Relaxed surfaces of Cs3ScV2O8 (P-3m1)

Miller indices refer to the conventional cell with roughly a = 6.0 Å, c = 8.2 Å. A slab's termination, or an adsorbate's site, needn't be the most stable one. Unless it was free, the lattice is the bulk crystal's, which may come from another functional.

A (0001) slab (12 Cs, 32 O, 4 Sc and 8 V atoms), relaxed in r2SCAN+rVV10:
56
Lattice="5.8935 0 0 0 10.2078 0 0 0 32.8845" pbc="T T F"
Cs 0 0.03 8.702
O 2.947 1.364 9.005
O 0 7.264 8.979
Cs 0 3.571 10.125
Cs 2.947 8.492 10.354
V 2.947 1.683 10.644
V 0 6.953 10.606
O 2.947 3.385 10.944
O 1.413 6.053 11.04
O 4.481 6.053 11.04
O 1.504 0.952 11.273
O 4.39 0.952 11.273
O 0 8.529 11.337
Sc 2.947 5.131 12.155
Sc 0 0.079 12.5
O 1.428 4.226 13.328
O 4.465 4.226 13.328
O 2.947 6.933 13.354
O 0 1.785 13.71
O 1.524 9.401 13.666
O 4.37 9.401 13.666
V 0 3.498 13.975
V 2.947 8.503 14.084
Cs 0 6.814 14.244
Cs 2.947 1.777 14.395
O 0 3.771 15.619
O 2.947 8.28 15.73
Cs 2.947 5.244 16.373
Cs 0 10.068 16.511
O 0 7.032 17.154
O 2.947 1.333 17.266
Cs 0 3.327 18.489
Cs 2.947 8.498 18.641
V 0 6.809 18.801
V 2.947 1.606 18.91
O 2.947 3.319 19.174
O 1.423 5.911 19.219
O 4.47 5.911 19.219
O 0 8.379 19.531
O 1.518 0.877 19.556
O 4.375 0.877 19.556
Sc 2.947 5.024 20.384
Sc 0 10.181 20.73
O 2.947 6.783 21.548
O 1.443 4.152 21.612
O 4.451 4.152 21.612
O 1.534 9.259 21.844
O 4.36 9.259 21.844
O 0 1.719 21.941
V 0 3.421 22.241
V 2.947 8.359 22.279
Cs 0 6.819 22.53
Cs 2.947 1.533 22.759
O 0 3.74 23.879
O 2.947 8.048 23.906
Cs 2.947 5.073 24.182

A (01-12) slab (12 Cs, 32 O, 4 Sc and 8 V atoms), relaxed in r2SCAN+rVV10:
56
Lattice="5.8935 0 0 0 13.1263 0 0 0 29.1211" pbc="T T F"
O 2.947 6.228 8.541
Cs 0 11.928 8.664
O 2.947 12.026 9.027
O 1.496 3.988 9.386
O 4.398 3.988 9.386
V 2.947 4.924 9.557
O 1.455 1.125 9.931
O 4.439 1.125 9.931
Sc 0 2.657 9.912
Cs 0 6.487 10.007
V 2.947 0.195 10.105
Cs 2.947 9.083 10.062
O 2.947 5.671 11.141
O 0 9.807 11.213
O 2.947 12.688 11.656
O 0 3.258 11.814
Cs 2.947 2.67 12.322
O 1.429 7.888 12.559
O 4.465 7.888 12.559
V 0 8.865 12.607
Cs 0 0.035 12.897
Sc 2.947 6.461 13.036
V 0 4.123 13.335
O 1.426 5.079 13.541
O 4.468 5.079 13.541
Cs 2.947 10.409 13.524
O 0 9.868 14.018
O 0 2.954 14.493
O 2.947 1.015 14.628
O 2.947 7.227 15.103
Cs 0 6.686 15.597
O 1.521 12.016 15.581
O 4.372 12.016 15.581
V 2.947 12.972 15.786
Sc 0 10.634 16.085
Cs 2.947 3.934 16.224
V 2.947 8.23 16.514
O 1.518 9.207 16.563
O 4.376 9.207 16.563
Cs 0 1.299 16.799
O 2.947 0.711 17.307
O 0 4.407 17.465
O 2.947 7.288 17.909
O 0 11.425 17.98
V 0 3.774 19.016
Cs 0 8.012 19.059
Cs 2.947 10.608 19.114
Sc 2.947 1.312 19.209
O 1.492 2.844 19.19
O 4.401 2.844 19.19
V 0 12.171 19.564
O 1.451 13.108 19.735
O 4.443 13.108 19.735
O 0 5.069 20.094
Cs 2.947 5.167 20.457
O 0 10.867 20.58

A (01-11) slab (18 Cs, 48 O, 6 Sc and 12 V atoms), relaxed in r2SCAN+rVV10 with the first 34 atoms held:
84
Lattice="10.1407 0 0 3.4251 11.2784 0 0 0 29.5126" pbc="T T F"
O 6.7 1.045 12.531
O 8.412 6.684 12.531
Cs 3.425 2.039 12.586
O 10.291 3.034 12.641
Cs 5.138 7.679 12.586
O 12.004 8.673 12.641
Cs 6.883 4.069 12.905
Cs 8.595 9.708 12.905
V 7.1 0.923 14.211
V 8.813 6.563 14.211
O 4.529 4.784 14.426
O 6.242 10.423 14.426
O 8.36 2.033 14.635
O 9.243 4.939 14.635
O 10.073 7.673 14.635
O 10.955 10.578 14.635
Sc 10.208 3.059 14.756
Sc 11.921 8.698 14.756
O 1.033 1.179 14.878
O 1.915 4.085 14.878
O 2.745 6.818 14.878
O 3.628 9.724 14.878
O 5.746 1.334 15.086
O 7.459 6.974 15.086
V 3.175 5.195 15.301
V 4.888 10.834 15.301
Cs 3.393 2.049 16.608
Cs 5.105 7.688 16.608
O 10.125 3.084 16.872
Cs 6.85 4.079 16.927
O 11.838 8.724 16.872
Cs 8.563 9.718 16.927
O 3.576 5.073 16.982
O 5.288 10.713 16.982
Cs 3.55 2.116 8.317
Cs 5.225 7.553 8.297
O 4.868 4.692 8.375
O 6.496 10.341 8.354
Cs 3.678 11.204 8.826
V 5.616 4.472 9.844
V 7.196 10.123 9.862
O 6.03 2.76 10.01
O 6.928 5.639 9.998
O 5.079 0.007 10.102
O 7.67 8.443 10.093
O 1.211 2.6 10.16
O 2.986 8.446 10.158
O 8.722 1.958 10.508
O 9.571 4.744 10.527
Sc 8.626 6.635 10.547
O 10.452 7.665 10.504
O 11.285 10.431 10.486
Sc 6.843 0.986 10.551
V 9.955 3.111 10.928
V 11.684 8.796 10.925
O 6.005 10.474 11
O 4.533 4.811 11.08
Cs 1.914 5.578 12.046
Cs 3.448 11.272 12.347
Cs 8.54 0.486 17.166
Cs 10.074 6.179 17.467
O 7.455 6.947 18.432
O 5.983 1.284 18.512
V 10.444 2.962 18.588
V 12.174 8.646 18.584
O 0.703 1.326 19.027
O 1.536 4.093 19.008
Sc 3.362 5.122 18.966
O 2.417 7.014 18.986
O 3.266 9.8 19.005
Sc 5.145 10.772 18.961
O 3.483 0.472 19.41
O 4.318 3.315 19.419
O 9.002 3.312 19.355
O 10.777 9.157 19.352
O 5.06 6.118 19.514
O 5.958 8.997 19.503
V 4.792 1.635 19.65
V 6.372 7.286 19.668
Cs 8.31 0.554 20.687
O 7.12 7.066 21.138
O 5.492 1.417 21.159
Cs 6.763 4.204 21.216
Cs 8.438 9.642 21.195

A (01-12) slab (18 Cs, 48 O, 6 Sc and 12 V atoms), relaxed in r2SCAN+rVV10 with the first 28 atoms held:
84
Lattice="5.8935 0 0 0 13.1263 0 0 0 35.5386" pbc="T T F"
O 2.947 0.853 14.607
O 2.947 7.181 14.981
Cs 0 6.64 15.567
O 1.518 11.96 15.793
O 4.375 11.96 15.793
V 2.947 12.933 15.901
Cs 2.947 3.969 16.165
Sc 0 10.532 16.165
V 2.947 8.131 16.429
O 1.518 9.105 16.536
O 4.375 9.105 16.536
Cs 0 1.298 16.763
O 2.947 0.757 17.349
O 2.947 7.085 17.722
O 0 4.822 17.816
O 0 11.15 18.19
Cs 2.947 10.609 18.776
O 1.428 2.803 19.002
O 4.465 2.803 19.002
V 0 3.776 19.11
Sc 2.947 1.375 19.374
Cs 0 7.938 19.374
V 0 12.1 19.637
O 1.428 13.074 19.745
O 4.465 13.074 19.745
Cs 2.947 5.267 19.972
O 0 4.727 20.558
O 0 11.055 20.931
O 2.947 5.916 8.312
Cs 0 12.07 8.429
O 2.947 12.083 8.849
O 1.485 3.925 9.608
O 4.408 3.925 9.608
V 2.947 4.874 9.574
O 1.454 1.054 9.988
O 4.439 1.054 9.988
Cs 0 6.524 9.982
V 2.947 0.119 10.068
Sc 0 2.592 10.073
Cs 2.947 9.368 10.164
O 2.947 5.924 10.974
O 0 9.97 11.274
O 2.947 12.423 11.531
O 0 2.962 12.045
Cs 2.947 2.59 12.36
O 1.427 7.987 12.523
O 4.467 7.987 12.523
V 0 8.954 12.615
Cs 0 12.93 12.815
Sc 2.947 6.534 12.92
V 0 4.153 13.339
O 1.426 5.115 13.313
O 4.467 5.115 13.313
Cs 2.947 10.405 13.679
O 0 9.907 14.068
O 0 3.333 14.774
O 2.947 8.575 20.764
O 2.947 2.001 21.471
Cs 0 1.502 21.86
O 1.52 6.793 22.225
O 4.373 6.793 22.225
V 2.947 7.754 22.2
Sc 0 5.374 22.619
Cs 2.947 12.103 22.723
V 2.947 2.953 22.923
O 1.52 3.921 23.016
O 4.373 3.921 23.016
Cs 0 9.318 23.178
O 2.947 8.946 23.494
O 0 12.61 24.008
O 2.947 1.937 24.264
O 0 5.984 24.565
Cs 0 2.54 25.375
Sc 2.947 9.316 25.465
V 0 11.788 25.47
Cs 2.947 5.383 25.556
O 1.492 10.853 25.55
O 4.401 10.853 25.55
O 1.462 7.982 25.93
O 4.432 7.982 25.93
V 0 7.033 25.965
O 0 12.95 26.69
Cs 2.947 12.964 27.109
O 0 5.991 27.226

A (01-11) slab (30 Cs, 80 O, 10 Sc and 20 V atoms), relaxed in r2SCAN+rVV10 with the first 54 atoms held:
140
Lattice="10.1407 0 0 3.4251 11.2784 0 0 0 38.1942" pbc="T T F"
O 1.033 1.179 14.878
O 1.915 4.085 14.878
O 2.745 6.818 14.878
O 3.628 9.724 14.878
O 5.746 1.334 15.086
O 7.459 6.974 15.086
V 3.175 5.195 15.301
V 4.888 10.834 15.301
Cs 3.393 2.049 16.608
Cs 5.105 7.688 16.608
O 10.125 3.084 16.872
Cs 6.85 4.079 16.927
O 11.838 8.724 16.872
Cs 8.563 9.718 16.927
O 3.576 5.073 16.982
O 5.288 10.713 16.982
Cs 8.595 0.469 17.246
Cs 10.308 6.109 17.246
V 10.525 2.963 18.552
V 12.238 8.602 18.552
O 6.242 1.184 18.767
O 7.954 6.823 18.767
O 0.815 1.34 18.976
O 1.645 4.073 18.976
O 2.527 6.979 18.976
O 3.357 9.712 18.976
Sc 3.493 5.099 19.097
Sc 5.205 10.738 19.097
O 3.628 0.485 19.219
O 4.458 3.219 19.219
O 5.34 6.124 19.219
O 6.171 8.858 19.219
O 9.172 3.374 19.427
O 10.884 9.013 19.427
V 4.888 1.595 19.642
V 6.6 7.234 19.642
Cs 6.818 4.089 20.948
Cs 8.531 9.728 20.948
O 3.41 5.124 21.212
O 5.122 10.763 21.212
Cs 8.563 0.479 21.267
O 5.288 1.474 21.323
Cs 10.275 6.118 21.267
O 7.001 7.113 21.323
Cs 1.88 2.509 21.586
Cs 3.592 8.148 21.586
V 3.81 5.002 22.893
V 5.522 10.641 22.893
O 9.667 3.224 23.108
O 11.379 8.863 23.108
O 3.357 0.473 23.316
O 4.24 3.379 23.316
O 5.07 6.112 23.316
O 5.952 9.018 23.316
Cs 3.535 2.122 8.295
Cs 5.207 7.561 8.268
O 6.481 10.348 8.338
O 4.856 4.697 8.355
Cs 3.65 11.218 8.827
V 5.589 4.484 9.833
V 7.165 10.134 9.853
O 5.995 2.773 10.021
O 6.901 5.652 9.997
O 5.04 0.022 10.113
O 1.179 2.612 10.129
O 2.952 8.461 10.126
O 7.631 8.453 10.1
O 11.247 10.447 10.442
O 8.689 1.968 10.492
O 9.541 4.754 10.521
Sc 8.6 6.644 10.55
O 10.418 7.674 10.466
Sc 6.811 0.999 10.571
V 9.926 3.117 10.905
V 11.645 8.813 10.882
O 5.959 10.485 10.976
O 4.499 4.837 11.058
Cs 1.896 5.592 12.032
Cs 10.12 0 12.36
O 6.671 1.048 12.549
Cs 3.407 2.003 12.519
O 8.4 6.697 12.538
Cs 5.172 7.71 12.494
O 10.264 3.024 12.616
O 11.947 8.707 12.599
Cs 6.875 4.078 12.871
Cs 8.577 9.709 12.865
V 7.104 0.921 14.24
V 8.818 6.563 14.232
O 6.249 10.424 14.441
O 4.539 4.778 14.454
O 8.358 2.03 14.641
O 9.233 4.944 14.648
O 10.952 10.579 14.643
Sc 10.231 3.071 14.731
O 10.06 7.681 14.651
Sc 11.931 8.676 14.73
Sc 5.183 1.487 23.464
Sc 6.907 7.16 23.465
O 8.778 8.155 23.543
O 9.605 10.892 23.547
O 7.055 2.528 23.553
O 7.886 5.257 23.551
O 4.158 11.059 23.74
O 2.449 5.412 23.753
V 8.309 3.637 23.954
V 10.02 9.273 23.962
Cs 8.538 0.48 25.323
Cs 10.261 6.127 25.33
O 5.15 1.534 25.578
O 8.742 3.51 25.645
O 6.891 7.129 25.596
Cs 1.866 2.555 25.675
Cs 3.525 8.127 25.7
O 10.438 9.14 25.656
Cs 5.293 4.558 25.834
Cs 6.801 10.244 26.163
O 4.199 10.999 27.136
O 2.739 5.352 27.218
V 5.487 1.441 27.289
V 7.193 7.024 27.312
Sc 8.602 3.559 27.623
Sc 10.238 9.193 27.644
O 6.724 2.59 27.702
O 8.421 8.162 27.728
O 9.297 11.083 27.673
O 7.592 5.389 27.752
O 4.094 1.946 28.065
O 10.373 4.536 28.081
O 5.746 7.376 28.068
O 11.207 7.383 28.094
O 9.418 1.785 28.173
O 11.937 10.185 28.197
V 11.674 5.703 28.341
V 9.824 0.074 28.361
Cs 5.047 4.619 29.367
O 3.841 11.14 29.839
Cs 1.738 2.436 29.899
O 2.217 5.488 29.856
Cs 3.491 8.275 29.926
